Relaxed point defects in TbNi4Cu (Cmmm)

Each is one defect in a periodic cell, named by the atoms that it adds and removes. Nearby atoms may have rearranged, and its site needn't be the most stable one. Unless it was free, the lattice is the bulk crystal's, which may come from another functional.

One interstitial H atom (Cu2HNi8Tb2), relaxed in PBEsol with the lattice free:
13
Lattice="2.4802 -4.2601 0 -2.4035 -4.2168 3.898 -4.8069 -8.4335 0" pbc="T T T"
Tb -2.377 -12.543 0.067
Ni -2.491 -9.683 0.067
Ni -2.163 -7.132 0.067
H -3.567 -6.277 0.066
Ni 0.149 -5.809 0.067
Tb -2.278 -4.271 0.067
Ni 0.004 -2.572 0.067
Cu -4.731 -12.624 1.913
Ni -3.567 -6.277 1.929
Ni -3.529 -10.516 2.016
Ni -1.126 -6.299 2.016
Ni -5.971 -10.494 2.103
Cu -2.327 -8.407 2.119
